Relaxed structures: Pnma PtSi(100) on R32 Ni3Se2(10-11)

5 cells of PtSi(100) on 6 of Ni3Se2(10-11), with [001] along [10-1-2]; the film is strained by −0.7% and −0.8% in the plane and +0.9% along its normal. The learned potential PET-MAD placed the film on the substrate, for up to three pairs of terminations. DFT then relaxed up to 6 Å on each side of the interface, with the rest of the substrate held and the rest of the film rigid, and the same atoms of each slab alone.

The interface (54 Ni, 50 Pt, 36 Se and 50 Si atoms), relaxed in r2SCAN+rVV10:
190
Lattice="4.1416 4.1897 0 -12.7148 12.569 0 0 0 40.32" pbc="T T F"
Se -3.285 5.054 7.409
Se 0.905 5.054 7.409
Se -7.524 9.243 7.409
Se -3.334 9.243 7.409
Se -11.762 13.433 7.409
Se -7.572 13.433 7.409
Ni 0.007 2.937 7.718
Ni -4.231 7.127 7.718
Ni -0.041 7.127 7.718
Ni -8.469 11.316 7.718
Ni -4.279 11.316 7.718
Ni -8.517 15.506 7.718
Ni -1.185 5.084 8.555
Ni 3.005 5.084 8.555
Ni -5.424 9.273 8.555
Ni -1.234 9.273 8.555
Ni -9.662 13.463 8.555
Ni -5.472 13.463 8.555
Ni -3.263 4.16 9.649
Ni 0.927 4.16 9.649
Ni -7.501 8.35 9.649
Ni -3.311 8.35 9.649
Ni -11.739 12.54 9.649
Ni -7.549 12.54 9.649
Se -1.207 3.002 9.674
Se -5.445 7.192 9.674
Se -1.255 7.192 9.674
Se -9.683 11.381 9.674
Se -5.493 11.381 9.674
Se -9.732 15.571 9.674
Se 1.015 1.037 11.699
Ni -0.092 3.101 11.727
Se -3.223 5.226 11.699
Se 0.967 5.226 11.699
Ni -4.331 7.29 11.727
Ni -0.141 7.29 11.727
Se -7.461 9.416 11.699
Se -3.271 9.416 11.699
Ni -8.569 11.48 11.727
Ni -4.379 11.48 11.727
Se -7.51 13.606 11.699
Ni -8.617 15.67 11.727
Ni -1.145 5.178 12.769
Ni 3.045 5.178 12.769
Ni -5.384 9.367 12.769
Ni -1.194 9.367 12.769
Ni -9.622 13.557 12.769
Ni -5.432 13.557 12.769
Se -1.151 3.073 13.826
Ni 0.956 4.147 13.786
Ni -3.235 4.152 13.781
Se -5.425 7.258 13.797
Se -1.211 7.256 13.839
Ni -3.299 8.342 13.774
Ni -7.48 8.352 13.809
Se -9.635 11.452 13.843
Ni -11.718 12.535 13.845
Ni -7.536 12.551 13.819
Se -5.444 11.458 13.866
Se -9.663 15.635 13.884
Se -3.194 5.237 15.836
Se 0.968 5.269 15.845
Ni -4.296 7.288 15.811
Ni -0.004 3.154 15.876
Ni -0.089 7.314 15.902
Se -7.357 9.442 15.907
Se -3.234 9.373 15.852
Ni -8.509 11.497 15.896
Ni -4.262 11.476 15.923
Se -11.638 13.613 15.954
Se -7.557 13.61 15.969
Ni -8.591 15.69 16.038
Ni 3.091 5.219 16.848
Ni -5.377 13.522 16.814
Ni -1.16 9.244 16.92
Ni -1.168 5.326 17.008
Ni -5.196 9.409 17.202
Ni -9.66 13.628 17.375
Se -1.29 3.11 17.749
Se -5.404 7.161 17.765
Se -9.686 11.351 17.87
Se 2.963 3.294 18.134
Ni -3.383 3.991 18.115
Ni 0.931 4.452 18.11
Ni -7.358 8.534 18.113
Se -5.239 11.583 18.051
Ni -7.405 12.431 18.117
Se -1.46 7.331 18.181
Ni -11.788 12.578 18.313
Ni -3.569 7.731 19.322
Si -3.83 5.498 19.618
Si -5.554 8.913 19.635
Si -10.453 13.71 19.711
Si -0.291 3.584 19.838
Si -8.147 11.18 19.836
Pt 0.094 1.412 20.662
Pt -2.507 3.883 20.704
Pt -7.672 9.031 20.691
Pt 1.174 5.224 20.789
Pt -1.288 7.873 20.831
Pt -3.968 10.265 20.791
Pt -10.315 11.543 20.819
Pt -6.609 12.841 20.79
Pt -9 15.34 20.756
Pt -5.337 6.656 20.972
Si -1.053 5.631 21.572
Si 1.55 3.083 21.7
Si -3.538 8.132 21.694
Si -6.11 10.698 21.692
Si -8.731 13.17 21.69
Si -1.829 2.304 22.511
Si -9.489 9.855 22.474
Si -4.405 4.894 22.576
Si -7.002 7.382 22.593
Si -12.015 12.361 22.584
Pt 0.354 2.036 23.545
Pt -2.2 4.584 23.508
Pt -7.294 9.613 23.53
Pt 0.651 4.934 23.614
Pt -4.726 7.099 23.647
Pt -1.876 7.456 23.618
Pt -4.425 9.969 23.646
Pt -9.797 12.094 23.605
Pt -6.948 12.466 23.63
Pt -9.51 14.974 23.621
Si 2.866 4.608 24.54
Si 0.352 7.125 24.529
Si -7.29 14.653 24.548
Si -2.216 9.633 24.557
Si -4.751 12.161 24.551
Si -0.454 3.723 25.389
Si -2.997 6.237 25.389
Si -5.54 8.751 25.389
Si -8.083 11.264 25.389
Si -10.626 13.778 25.389
Pt -0.122 1.523 26.357
Pt -2.665 4.037 26.357
Pt 1.156 5.354 26.421
Pt -5.208 6.551 26.357
Pt -1.387 7.868 26.421
Pt -7.751 9.065 26.357
Pt -3.93 10.382 26.421
Pt -10.294 11.579 26.357
Pt -6.473 12.896 26.421
Pt -9.016 15.41 26.421
Si 1.486 3.155 27.385
Si -1.057 5.668 27.385
Si -3.6 8.182 27.385
Si -6.143 10.696 27.385
Si -8.685 13.21 27.385
Si -1.892 2.289 28.265
Si -4.434 4.803 28.265
Si -6.977 7.317 28.265
Si -9.52 9.831 28.265
Si -12.063 12.345 28.265
Pt 0.322 1.991 29.148
Pt -2.221 4.504 29.148
Pt -4.763 7.018 29.148
Pt -7.307 9.532 29.148
Pt -9.849 12.046 29.148
Pt 0.642 4.859 29.235
Pt -1.9 7.373 29.235
Pt -4.443 9.886 29.235
Pt -6.986 12.4 29.235
Pt -9.529 14.914 29.235
Si 2.865 4.562 30.287
Si 0.322 7.076 30.287
Si -2.221 9.59 30.287
Si -4.764 12.104 30.287
Si -7.307 14.617 30.287
Si -0.446 3.751 31.133
Si -2.989 6.265 31.133
Si -5.532 8.779 31.133
Si -8.075 11.292 31.133
Si -10.618 13.806 31.133
Pt -0.065 1.595 31.984
Pt -2.608 4.109 31.984
Pt -5.151 6.622 31.984
Pt -7.694 9.136 31.984
Pt -10.236 11.65 31.984
Pt 1.133 5.354 32.099
Pt -1.41 7.868 32.099
Pt -3.953 10.382 32.099
Pt -6.496 12.896 32.099
Pt -9.039 15.41 32.099
Si 1.49 3.169 32.924
Si -1.053 5.683 32.924
Si -3.596 8.197 32.924
Si -6.139 10.711 32.924
Si -8.682 13.224 32.924

The strained slab of Pnma PtSi(100) alone (50 Pt and 50 Si atoms), relaxed in r2SCAN+rVV10:
100
Lattice="4.1416 4.1897 0 -12.7148 12.569 0 0 0 26.88" pbc="T T F"
Si -0.478 3.667 6.866
Si -3.021 6.181 6.866
Si -5.564 8.695 6.866
Si -8.107 11.209 6.866
Si -10.65 13.723 6.866
Pt -0.136 1.47 7.712
Pt -2.679 3.984 7.712
Pt -5.222 6.498 7.712
Pt -7.765 9.012 7.712
Pt -10.308 11.525 7.712
Pt 1.062 5.226 7.887
Pt -1.481 7.739 7.887
Pt -4.024 10.253 7.887
Pt -6.567 12.767 7.887
Pt -9.11 15.281 7.887
Si 1.446 3.071 8.691
Si -1.097 5.585 8.691
Si -3.64 8.098 8.691
Si -6.183 10.612 8.691
Si -8.726 13.126 8.691
Si -1.814 2.317 9.518
Si -4.357 4.831 9.518
Si -6.9 7.345 9.518
Si -9.442 9.858 9.518
Si -11.985 12.372 9.518
Pt 0.414 2.028 10.604
Pt -2.129 4.541 10.604
Pt -4.672 7.055 10.604
Pt -7.215 9.569 10.604
Pt -9.758 12.083 10.604
Pt 0.73 4.892 10.71
Pt -1.812 7.406 10.71
Pt -4.355 9.92 10.71
Pt -6.898 12.434 10.71
Pt -9.441 14.947 10.71
Si 2.943 4.587 11.557
Si 0.4 7.1 11.557
Si -2.143 9.614 11.557
Si -4.686 12.128 11.557
Si -7.229 14.642 11.557
Si -0.441 3.699 12.439
Si -2.984 6.213 12.439
Si -5.527 8.727 12.439
Si -8.07 11.241 12.439
Si -10.613 13.754 12.439
Pt -0.109 1.5 13.407
Pt -2.652 4.013 13.407
Pt -5.195 6.527 13.407
Pt -7.738 9.041 13.407
Pt -10.281 11.555 13.407
Pt 1.169 5.331 13.471
Pt -1.374 7.845 13.471
Pt -3.917 10.358 13.471
Pt -6.46 12.872 13.471
Pt -9.003 15.386 13.471
Si 1.499 3.131 14.436
Si -1.044 5.645 14.436
Si -3.587 8.158 14.436
Si -6.13 10.672 14.436
Si -8.673 13.186 14.436
Si -1.879 2.266 15.315
Si -4.421 4.78 15.315
Si -6.965 7.293 15.315
Si -9.507 9.807 15.315
Si -12.05 12.321 15.315
Pt 0.335 1.967 16.199
Pt -2.208 4.481 16.199
Pt -4.751 6.994 16.199
Pt -7.294 9.508 16.199
Pt -9.836 12.022 16.199
Pt 0.655 4.835 16.285
Pt -1.888 7.349 16.285
Pt -4.431 9.863 16.285
Pt -6.973 12.377 16.285
Pt -9.516 14.89 16.285
Si 2.878 4.538 17.337
Si 0.335 7.052 17.337
Si -2.208 9.566 17.337
Si -4.751 12.08 17.337
Si -7.294 14.594 17.337
Si -0.433 3.727 18.183
Si -2.976 6.241 18.183
Si -5.519 8.755 18.183
Si -8.062 11.269 18.183
Si -10.605 13.783 18.183
Pt -0.052 1.571 19.035
Pt -2.595 4.085 19.035
Pt -5.138 6.599 19.035
Pt -7.681 9.113 19.035
Pt -10.224 11.626 19.035
Pt 1.146 5.331 19.149
Pt -1.397 7.845 19.149
Pt -3.94 10.358 19.149
Pt -6.483 12.872 19.149
Pt -9.026 15.386 19.149
Si 1.503 3.146 19.974
Si -1.04 5.659 19.974
Si -3.583 8.173 19.974
Si -6.126 10.687 19.974
Si -8.669 13.201 19.974
